Relaxed surfaces of Sc6Ge7Br (Cmcm)

Miller indices refer to the conventional cell with roughly a = 3.9 Å, b = 73.0 Å, c = 3.7 Å. A slab's termination, or an adsorbate's site, needn't be the most stable one. Unless it was free, the lattice is the bulk crystal's, which may come from another functional.

A (010) slab (2 Br, 14 Ge and 12 Sc atoms), relaxed in r2SCAN+rVV10:
28
Lattice="3.7489 0 0 0 3.9264 0 0 0 49.2071" pbc="T T F"
Br 2.812 0 7.342
Sc 0.937 1.963 8.642
Ge 0.937 0 10.697
Ge 2.812 1.963 10.719
Sc 2.812 0 12.916
Ge 0.937 1.963 13.669
Ge 2.812 1.963 15.387
Sc 0.937 0 15.887
Sc 2.812 1.963 18.175
Ge 0.937 0 18.643
Ge 2.812 0 20.455
Sc 0.937 1.963 20.944
Sc 2.812 0 23.215
Ge 0.937 1.963 23.701
Ge 2.812 1.963 25.506
Sc 0.937 0 25.992
Sc 2.812 1.963 28.263
Ge 0.937 0 28.752
Ge 2.812 0 30.564
Sc 0.937 1.963 31.032
Sc 2.812 0 33.32
Ge 0.937 1.963 33.821
Ge 2.812 1.963 35.539
Sc 0.937 0 36.291
Ge 2.812 0 38.51
Ge 0.937 1.963 38.488
Sc 2.812 1.963 40.565
Br 0.937 0 41.866

A (021) slab (6 Br, 42 Ge and 36 Sc atoms), relaxed in r2SCAN+rVV10 with the first 34 atoms held:
84
Lattice="3.9264 0 0 1.9632 36.7378 0 0 0 27.0578" pbc="T T F"
Sc 3.926 5.342 11.388
Sc 3.926 23.865 11.404
Ge 3.926 8.113 11.672
Ge 1.963 26.329 11.656
Sc 1.963 10.578 11.925
Sc 1.963 29.1 11.941
Ge 3.926 12.764 12.149
Ge 3.926 31.369 12.173
Br 1.963 16.012 12.482
Sc 3.926 34.114 12.455
Ge 1.963 36.392 12.689
Sc 1.963 19.408 12.831
Sc 3.926 2.396 12.97
Ge 3.926 21.469 13.042
Ge 1.963 4.685 13.205
Ge 1.963 24.429 13.346
Sc 1.963 7.427 13.486
Sc 3.926 26.633 13.572
Ge 3.926 9.631 13.712
Ge 3.926 29.375 13.853
Ge 1.963 12.591 14.016
Sc 1.963 31.664 14.088
Sc 3.926 14.652 14.227
Ge 1.963 34.405 14.369
Br 3.926 18.048 14.575
Sc 3.926 36.684 14.603
Ge 1.963 2.691 14.884
Ge 1.963 21.296 14.909
Sc 3.926 4.96 15.117
Sc 3.926 23.482 15.133
Ge 3.926 7.731 15.401
Ge 1.963 25.947 15.386
Sc 1.963 10.195 15.654
Sc 1.963 28.718 15.67
Ge 1.963 22.256 7.505
Sc 3.926 24.388 7.701
Ge 1.963 26.58 7.731
Sc 1.963 29.47 8.161
Ge 3.926 31.508 8.228
Sc 3.926 34.462 8.704
Ge 1.963 36.532 8.746
Br 1.963 16.248 8.851
Ge 3.926 21.81 9.072
Sc 3.926 2.769 9.243
Ge 1.963 4.828 9.302
Sc 1.963 19.916 9.311
Ge 1.963 24.861 9.575
Sc 1.963 7.75 9.756
Ge 3.926 9.706 9.793
Sc 3.926 27.009 9.791
Ge 3.926 29.783 10.06
Sc 1.963 32.019 10.279
Ge 1.963 12.927 10.447
Sc 3.926 15.067 10.511
Ge 1.963 34.797 10.574
Sc 1.963 0.293 10.792
Br 3.926 18.471 10.849
Ge 1.963 3.084 11.108
Ge 1.963 21.745 11.274
Ge 3.926 12.315 15.783
Ge 3.926 30.976 15.95
Br 1.963 15.589 16.209
Sc 3.926 33.767 16.265
Sc 1.963 18.993 16.546
Ge 1.963 36.001 16.484
Ge 3.926 21.133 16.61
Sc 3.926 2.041 16.779
Ge 1.963 4.277 16.998
Sc 1.963 7.051 17.267
Ge 1.963 24.354 17.265
Sc 3.926 26.31 17.302
Ge 3.926 9.199 17.483
Sc 3.926 14.144 17.747
Ge 3.926 29.232 17.756
Sc 1.963 31.291 17.815
Ge 1.963 12.25 17.986
Br 3.926 17.812 18.207
Ge 1.963 34.266 18.312
Sc 3.926 36.336 18.354
Ge 1.963 2.552 18.83
Sc 3.926 4.59 18.897
Ge 3.926 7.48 19.326
Sc 1.963 9.672 19.357
Ge 3.926 11.804 19.552

A (001) slab (6 Br, 42 Ge and 36 Sc atoms), relaxed in r2SCAN+rVV10 with the first 28 atoms held:
84
Lattice="3.9264 0 0 1.9632 36.5461 0 0 0 24.2722" pbc="T T F"
Ge 3.926 0.903 11.199
Sc 3.926 3.659 11.199
Ge 1.963 5.959 11.199
Sc 1.963 8.716 11.199
Ge 3.926 10.932 11.199
Ge 1.963 13.907 11.199
Sc 3.926 15.979 11.199
Br 3.926 19.392 11.199
Ge 1.963 22.657 11.199
Sc 3.926 24.855 11.199
Ge 1.963 27.333 11.199
Sc 1.963 30.118 11.199
Ge 3.926 32.399 11.199
Sc 3.926 35.158 11.199
Sc 1.963 1.388 13.073
Ge 1.963 4.148 13.073
Sc 3.926 6.428 13.073
Ge 3.926 9.214 13.073
Sc 1.963 11.691 13.073
Ge 3.926 13.889 13.073
Br 1.963 17.154 13.073
Sc 1.963 20.567 13.073
Ge 3.926 22.639 13.073
Ge 1.963 25.614 13.073
Sc 3.926 27.83 13.073
Ge 3.926 30.587 13.073
Sc 1.963 32.887 13.073
Ge 1.963 35.644 13.073
Ge 3.926 0.615 7.257
Ge 1.963 5.648 7.269
Ge 3.926 10.533 7.251
Ge 1.963 27.2 7.264
Ge 3.926 32.124 7.26
Sc 3.926 3.6 7.441
Sc 1.963 8.622 7.444
Sc 3.926 25.031 7.437
Sc 1.963 30.096 7.399
Sc 3.926 35.102 7.433
Ge 1.963 14.121 7.477
Br 3.926 19.202 7.468
Ge 1.963 22.983 7.522
Sc 3.926 16.169 7.808
Sc 1.963 11.669 9.15
Sc 1.963 1.323 9.245
Ge 3.926 13.875 9.198
Sc 1.963 20.563 9.186
Ge 3.926 22.601 9.167
Sc 1.963 32.842 9.248
Ge 1.963 4.122 9.267
Sc 3.926 6.36 9.261
Ge 3.926 9.192 9.325
Ge 1.963 25.65 9.268
Sc 3.926 27.801 9.268
Ge 3.926 30.597 9.26
Ge 1.963 35.633 9.258
Br 1.963 17.175 9.502
Br 3.926 19.371 14.77
Ge 1.963 27.354 14.947
Ge 3.926 0.913 15.014
Sc 3.926 3.704 15.024
Ge 1.963 5.949 15.013
Sc 1.963 8.745 15.004
Ge 3.926 10.896 15.004
Sc 1.963 30.186 15.011
Ge 3.926 32.424 15.005
Sc 3.926 35.223 15.027
Ge 1.963 13.945 15.105
Sc 3.926 15.983 15.086
Ge 1.963 22.671 15.074
Sc 3.926 24.877 15.122
Sc 1.963 20.377 16.465
Sc 1.963 1.445 16.839
Sc 1.963 11.515 16.836
Ge 3.926 13.563 16.751
Br 1.963 17.344 16.804
Ge 3.926 22.425 16.795
Sc 3.926 27.924 16.828
Sc 1.963 32.946 16.831
Sc 3.926 6.45 16.873
Ge 1.963 4.422 17.012
Ge 3.926 9.346 17.008
Ge 1.963 26.013 17.021
Ge 3.926 30.898 17.004
Ge 1.963 35.931 17.015
